Relaxed structures from a DFT study of Zn on Si's site in SiO2 (P3221)

They can include metastable forms, forms that only their symmetry keeps from distorting, and reference structures, such as a clean host or a free molecule. Many lattices were held, and may come from another functional. Learned potentials proposed many of the starting structures, and made any amorphous part.

A supercell with the defect (96 O, 47 Si and 1 Zn atoms, charge -1, net moment 1 μB), relaxed in HSE06:
144
Lattice="-12.2981 4.2602 0 -2.4596 -12.7805 0 7.3788 4.2602 10.8321" pbc="T T T"
Si -6.086 -10.517 -0.001
Si -13.439 -6.265 0.011
Si -8.529 -6.247 0.025
Si -8.563 2.236 0.045
O -2.189 -6.018 0.621
O -4.616 -1.763 0.635
O -12.004 2.531 0.632
O -4.64 -10.258 0.664
O -11.989 -6.036 0.666
O -7.088 -5.99 0.694
O -9.537 -1.796 0.662
O -7.108 2.454 0.695
O -9.539 -6.816 1.144
O -4.635 -6.777 1.147
O -7.061 -2.547 1.123
O -2.166 -2.496 1.144
O -12.035 -2.446 1.129
O -2.171 -11.007 1.155
O -9.571 1.78 1.215
O -4.633 1.773 1.163
Si -3.62 -10.756 1.808
Si -10.982 -6.563 1.811
Si -6.068 -6.515 1.826
Si -1.178 -6.477 1.799
Si -8.507 -2.318 1.796
Si -3.61 -2.239 1.805
Si -11.043 2.011 1.821
Si -6.076 1.987 1.843
O -11.529 -7.942 2.438
O -1.678 -7.869 2.439
O -8.961 -3.734 2.404
O 0.697 -3.623 2.426
O -6.592 -7.896 2.465
O -4.136 -3.608 2.464
O -6.545 0.606 2.523
O -1.663 0.647 2.473
O -1.179 -5.338 2.935
O -8.398 -1.19 2.942
O -3.541 -1.099 2.945
O -3.537 -9.633 2.961
O -10.867 -5.471 2.974
O -5.949 -5.415 2.997
O 1.316 -1.129 2.981
O -6.005 3.132 2.982
Si -7.538 -8.499 3.624
Si -2.588 -8.501 3.606
Si -5.027 -4.263 3.638
Si -9.989 -4.241 3.562
Si -0.281 -4.172 3.608
Si -7.5 -0.063 3.648
Si -2.625 0.04 3.618
Si -10 4.237 3.613
O -10.994 -3.081 3.962
O -1.245 -2.947 4.091
O -8.467 -7.344 4.248
O -3.574 1.197 4.217
O -3.526 -7.38 4.275
O -5.981 -3.16 4.315
O -8.449 1.077 4.274
O 1.392 1.128 4.277
O -1.655 -9.147 4.748
O -9.056 3.585 4.744
O -4.058 -4.872 4.772
O -9.085 -4.841 4.775
O -6.578 -0.678 4.821
O -1.74 -0.537 4.839
O -4.155 3.671 4.801
O 0.513 -4.628 4.897
Si -3.564 -6.256 5.434
Si -8.547 -6.215 5.404
Zn 1.329 -6.192 5.425
Si -1.194 -1.965 5.371
Si -8.55 2.211 5.412
Si -3.636 2.277 5.415
Si 1.307 2.264 5.418
Si -6.02 -2.04 5.478
O -9.202 -1.821 5.936
O -7.086 -5.987 6.049
O -4.532 -1.759 6.035
O 0.285 -1.768 5.983
O -2.115 -6.047 6.083
O -7.108 2.482 6.078
O -2.185 2.494 6.075
O 2.752 2.501 6.077
O -4.617 -6.73 6.565
O -2.117 -2.513 6.581
O 2.73 -2.527 6.562
O -4.641 1.75 6.56
O 0.282 1.783 6.569
O -7.075 6.036 6.567
O -6.878 -2.555 6.743
O 0.366 -6.801 6.897
Si -6.075 -6.491 7.2
Si -8.417 -2.31 7.222
Si -3.57 -2.268 7.227
Si 1.26 -2.274 7.168
Si -6.085 1.997 7.226
Si -1.169 2.001 7.228
Si 3.772 2.01 7.221
Si -1.138 -6.504 7.301
O 3.269 0.613 7.85
O -4.137 4.906 7.84
O -1.769 -7.864 7.916
O -9.01 -3.668 7.87
O -4.103 -3.637 7.884
O 0.744 -3.628 7.859
O -6.588 0.621 7.884
O -1.663 0.614 7.881
O 1.343 -1.116 8.3
O 3.889 -5.464 8.416
O -5.994 -5.386 8.373
O -1.209 -5.34 8.44
O -3.514 -1.151 8.392
O -5.985 3.127 8.372
O -1.118 3.103 8.403
O 3.841 3.115 8.39
Si 2.319 -8.512 9.012
Si -5.048 -4.264 9.032
Si -0.181 -4.252 9.022
Si -7.51 -0.032 9.036
Si -2.599 0 9.044
Si 2.301 -0.016 8.977
Si -5.044 4.268 9.011
Si -0.196 4.249 9.065
O 1.395 1.142 9.633
O 1.392 -7.396 9.702
O 3.826 -3.17 9.676
O -5.98 -3.133 9.696
O -1.054 -3.072 9.679
O -3.547 1.136 9.675
O -5.986 5.389 9.678
O -1.154 5.341 9.755
O 3.205 -0.672 10.139
O -4.081 3.648 10.146
O -4.128 -4.91 10.191
O 0.768 -4.89 10.166
O -6.55 -0.616 10.196
O -1.679 -0.603 10.224
O 0.771 3.622 10.194
O 5.706 3.636 10.176
Si 3.744 -2.03 10.812
Si 1.315 2.241 10.812
Si -3.609 2.266 10.83
Si 6.223 2.263 10.822
